Relaxed structures from a DFT study of one Co atom on free-standing monolayer 1T-HfS2 with one S vacancy in the upper face

They can include metastable forms and reference structures, such as a clean host or a free molecule. Learned potentials proposed many of the starting structures, and made any amorphous part.

A slab (CoHf16S31, net moment 3 μB), relaxed in r2SCAN+rVV10:
48
Lattice="14.5334 0 0 -7.2667 12.5863 0 0 0 17" pbc="T T F"
S -0.004 2.163 6.858
S 3.731 2.158 7.039
S 10.794 2.159 7.039
S -1.869 5.242 7.139
S 1.861 5.242 7.139
S -5.472 11.441 7.052
S 5.464 11.442 7.052
S 7.262 2.11 7.207
S -3.67 8.334 7.2
S 3.661 8.334 7.2
S 7.263 8.302 7.19
S -0.004 8.36 7.156
S -1.819 11.519 7.152
S 1.81 11.519 7.152
S 5.47 5.236 7.251
S 9.055 5.237 7.251
Hf 1.839 1.041 8.212
Hf 12.685 1.042 8.212
Hf -0.004 4.174 8.44
Hf 7.262 10.365 8.474
Hf 5.448 1.024 8.6
Hf 9.077 1.024 8.6
Hf 3.632 4.159 8.605
Hf 10.893 4.16 8.605
Hf -1.814 7.322 8.614
Hf 1.806 7.322 8.614
Hf -3.63 10.466 8.575
Hf -0.004 10.47 8.586
Hf 3.622 10.466 8.575
Hf 7.263 4.167 8.722
Hf 5.418 7.296 8.713
Hf 9.107 7.296 8.714
S 3.483 0.029 9.9
S 11.041 0.029 9.899
S -1.73 2.996 9.941
S 1.722 2.996 9.942
S -0.004 6.202 9.993
S -1.836 9.437 10.028
S 1.828 9.436 10.028
S 5.487 9.506 10.03
S 9.038 9.507 10.03
Co -0.004 1.359 10.135
S 5.403 3.095 10.079
S 9.122 3.095 10.079
S -3.6 6.243 10.105
S 3.592 6.243 10.105
S 7.263 6.27 10.142
S -0.004 12.562 10.052

A slab (CoHf16S31, net moment 3 μB), relaxed in r2SCAN+rVV10:
48
Lattice="14.5334 0 0 -7.2667 12.5863 0 0 0 17" pbc="T T F"
S 7.265 8.141 6.923
S -5.316 11.578 6.867
S 5.312 11.578 6.867
S -0.002 2.091 7.119
S -3.633 8.334 7.132
S 3.629 8.334 7.132
S 3.668 2.097 7.168
S 10.861 2.097 7.168
S -1.839 5.2 7.206
S 1.834 5.2 7.205
S 5.451 5.187 7.245
S 9.078 5.186 7.245
S -0.002 8.368 7.167
S -1.767 11.575 7.151
S 1.763 11.575 7.151
S 7.265 2.103 7.265
Hf 7.264 10.425 7.874
Hf 1.829 1.002 8.457
Hf 12.7 1.002 8.457
Hf -3.612 10.471 8.462
Hf 3.608 10.471 8.462
Hf -0.002 4.149 8.623
Hf -1.816 7.306 8.605
Hf 1.812 7.306 8.605
Hf 5.458 7.338 8.583
Hf 9.071 7.338 8.583
Hf -0.002 10.467 8.616
Hf 5.449 1.028 8.671
Hf 9.08 1.028 8.671
Hf 3.63 4.17 8.68
Hf 7.265 4.177 8.73
Hf 10.899 4.171 8.681
S 5.627 9.637 9.785
S 8.903 9.636 9.786
S 1.776 3.009 10.024
S 12.753 3.009 10.024
S -0.002 6.264 10.046
S -1.876 9.446 9.993
S 1.871 9.446 9.993
S -3.746 12.515 9.983
S 3.742 12.515 9.983
S 5.431 3.113 10.133
S 9.098 3.113 10.133
S 3.654 6.317 10.072
S 10.875 6.317 10.072
S 7.264 6.355 10.065
Co 7.266 11.615 10.077
S -0.002 12.54 10.108

A slab (CoHf16S31, net moment 3 μB), relaxed in r2SCAN+rVV10:
48
Lattice="14.5334 0 0 -7.2667 12.5863 0 0 0 17" pbc="T T F"
Co 5.421 9.369 6.808
S 10.741 2.168 7.02
S 3.792 2.19 7.067
S 7.295 8.255 7.054
S 5.504 11.533 7.149
S 0.016 2.03 7.209
S 7.263 2.115 7.23
S -1.833 5.249 7.188
S 1.833 5.234 7.202
S 9.065 5.219 7.206
S 5.464 5.264 7.232
S 3.569 8.348 7.155
S -3.635 8.402 7.206
S -0.018 8.387 7.185
S -1.83 11.547 7.225
S 1.819 11.531 7.199
S -5.563 11.57 7.314
Hf 12.452 1.152 8.283
Hf 2.085 1.22 8.368
Hf 7.222 10.198 8.51
Hf 0.002 4.22 8.606
Hf -1.818 7.349 8.633
Hf 9.058 7.323 8.637
Hf 1.849 7.381 8.623
Hf 0.019 10.462 8.614
Hf 3.69 10.464 8.629
Hf 5.524 1.04 8.683
Hf 9.022 1.019 8.655
Hf 7.267 4.218 8.712
Hf 3.673 4.302 8.688
Hf 10.866 4.265 8.664
Hf 5.432 7.372 8.675
Hf -3.64 10.474 8.655
S 12.71 3.015 9.942
S 3.565 0.059 10.014
S 10.996 0.059 9.977
S 1.816 3.072 10.002
S 5.441 3.149 10.106
S 9.101 3.13 10.087
S -0.004 6.27 10.053
S 3.613 6.317 10.141
S 7.267 6.301 10.111
S 10.895 6.295 10.102
S -1.826 9.444 10.079
S 1.821 9.447 10.074
S 9.045 9.431 10.057
S 0.013 12.565 10.129
S 5.487 9.497 10.192

A slab (CoHf16S31, net moment 3 μB), relaxed in r2SCAN+rVV10:
48
Lattice="14.5334 0 0 -7.2667 12.5863 0 0 0 17" pbc="T T F"
S 0.054 2.142 6.96
S 10.723 2.185 6.968
S 7.252 8.198 6.968
S 5.411 11.517 7.043
S -5.387 11.566 6.96
S 3.683 2.129 7.084
S -1.843 5.245 7.065
S 1.848 5.249 7.106
S 9.044 5.224 7.109
S 3.615 8.345 7.079
S -3.648 8.372 7.065
S 0.003 8.395 7.094
S 1.766 11.549 7.079
S -1.799 11.566 7.106
S 7.232 2.105 7.153
S 5.437 5.215 7.153
Hf 12.644 1.216 8.174
Hf 7.373 10.346 8.175
Hf 1.902 1.101 8.339
Hf -0.005 4.221 8.495
Hf 10.86 4.215 8.535
Hf -1.823 7.341 8.48
Hf 1.814 7.342 8.54
Hf 9.078 7.301 8.535
Hf -3.616 10.476 8.495
Hf -0.004 10.49 8.54
Hf 3.573 10.456 8.47
Hf 5.491 1.042 8.599
Hf 9.113 1.038 8.559
Hf 3.646 4.237 8.599
Hf 7.245 4.185 8.6
Hf 5.454 7.377 8.559
Co 5.689 11.678 9.448
S 10.972 0.063 9.891
S 1.754 3.055 9.914
S 12.731 3.081 9.859
S -0.026 6.278 9.946
S -1.844 9.429 9.947
S 5.538 9.474 9.891
S 9.031 9.488 9.859
S -3.747 12.581 9.914
S 5.43 3.137 10.04
S 9.096 3.146 10.001
S -3.627 6.299 9.964
S 3.605 6.307 10.015
S 7.27 6.308 10.001
S 1.816 9.442 9.979
S -0.004 12.559 10.015

A slab (CoHf16S31, net moment 3 μB), relaxed in r2SCAN+rVV10:
48
Lattice="14.5334 0 0 -7.2667 12.5863 0 0 0 17" pbc="T T F"
S -0.002 2.15 7
S 3.729 2.155 6.978
S 10.8 2.156 6.977
S 7.264 8.279 6.977
S -5.408 11.513 6.999
S 5.404 11.513 6.999
Co -0.002 0.002 7.131
S 7.264 2.115 7.122
S 5.461 5.237 7.122
S 9.067 5.238 7.121
S -1.837 5.261 7.104
S 1.833 5.261 7.104
S -3.632 8.368 7.104
S -0.002 8.392 7.104
S 3.627 8.368 7.104
S -1.796 11.548 7.104
S 1.792 11.547 7.103
Hf 1.998 1.156 8.324
Hf 12.53 1.157 8.323
Hf 7.265 10.278 8.323
Hf -0.002 4.162 8.49
Hf -3.665 10.507 8.488
Hf 3.661 10.507 8.489
Hf 5.49 1.036 8.555
Hf 9.038 1.036 8.554
Hf 3.64 4.24 8.555
Hf 7.265 4.196 8.61
Hf 10.889 4.241 8.554
Hf -1.808 7.349 8.555
Hf 1.804 7.349 8.555
Hf 5.414 7.313 8.554
Hf 9.114 7.313 8.554
Hf -0.002 10.478 8.555
S 3.566 0.03 9.918
S 10.963 0.03 9.917
S 1.807 3.077 9.918
S 12.722 3.077 9.917
S 5.505 9.483 9.917
S 9.024 9.483 9.917
S 7.265 0.002 10.023
S 5.432 3.139 9.992
S 9.097 3.139 9.991
S -0.002 6.257 9.967
S 3.632 6.294 10.023
S 7.264 6.313 9.991
S 10.897 6.294 10.023
S -1.852 9.46 9.967
S 1.848 9.46 9.967

A slab (CoHf16S31, net moment 3 μB), relaxed in r2SCAN+rVV10:
48
Lattice="14.5334 0 0 -7.2667 12.5863 0 0 0 17" pbc="T T F"
S 5.372 11.495 6.854
S 0.072 2.122 7.05
S 10.772 2.146 7.039
S 7.242 8.259 7.039
S -5.395 11.591 7.049
S 3.639 8.338 7.14
S 1.772 11.572 7.14
S 3.685 2.13 7.197
S -1.823 5.245 7.152
S 1.861 5.234 7.201
S 9.05 5.227 7.208
S -3.638 8.388 7.152
S 0.005 8.396 7.156
S -1.805 11.584 7.201
S 7.238 2.112 7.255
S 5.446 5.216 7.255
Hf 12.688 1.066 8.208
Hf 7.265 10.458 8.207
Hf 3.63 10.489 8.438
Hf 1.894 1.096 8.481
Hf 9.09 1.059 8.609
Hf -0.007 4.202 8.575
Hf 10.898 4.199 8.599
Hf -1.822 7.341 8.586
Hf 1.809 7.347 8.616
Hf 5.46 7.346 8.609
Hf 9.084 7.342 8.599
Hf -3.634 10.483 8.574
Hf -0.001 10.483 8.615
Hf 5.478 1.037 8.717
Hf 3.635 4.23 8.717
Hf 7.269 4.199 8.725
S 12.742 2.995 9.898
S 8.963 9.542 9.898
S 5.515 9.588 9.94
S 3.792 12.572 9.94
S 1.754 3.068 10.034
S -0.012 6.272 10.028
S -1.843 9.444 10.027
S 1.876 9.476 9.993
S -3.735 12.575 10.034
S 5.447 3.147 10.146
S 9.129 3.126 10.081
S -3.634 6.295 10.051
S 3.635 6.34 10.107
S 7.269 6.346 10.081
Co 6.083 11.905 10.131
S 0.04 12.568 10.107

A slab (Hf16S31), relaxed in r2SCAN+rVV10:
47
Lattice="14.5334 0 0 -7.2667 12.5863 0 0 0 17" pbc="T T F"
S 3.786 2.171 6.938
S 10.743 2.171 6.938
S 7.264 8.196 6.939
S -0.002 2.011 7.122
S 7.264 2.105 7.13
S -1.829 5.233 7.109
S 1.824 5.233 7.109
S 5.468 5.216 7.13
S 9.061 5.216 7.13
S -3.636 8.363 7.11
S -0.002 8.374 7.089
S 3.631 8.363 7.109
S -1.809 11.527 7.109
S 1.804 11.527 7.109
S -5.513 11.556 7.122
S 5.508 11.556 7.122
Hf 2.087 1.19 8.25
Hf 12.442 1.19 8.251
Hf 7.264 10.158 8.251
Hf -0.002 4.185 8.526
Hf -1.816 7.327 8.534
Hf 1.811 7.327 8.534
Hf -3.63 10.469 8.526
Hf -0.002 10.468 8.534
Hf 3.625 10.469 8.526
Hf 5.52 1.028 8.578
Hf 9.009 1.028 8.578
Hf 3.663 4.244 8.578
Hf 7.264 4.179 8.622
Hf 10.865 4.244 8.578
Hf 5.407 7.265 8.578
Hf 9.121 7.265 8.578
S 3.554 0.028 9.895
S 10.974 0.028 9.895
S 1.814 3.042 9.895
S 12.715 3.042 9.895
S 5.523 9.468 9.895
S 9.005 9.468 9.895
S 5.439 3.125 10.014
S 9.09 3.125 10.015
S -0.002 6.253 9.976
S 7.264 6.287 10.015
S -1.839 9.435 9.976
S 1.834 9.435 9.976
S -3.626 6.282 10.062
S 3.622 6.282 10.062
S -0.002 12.56 10.062
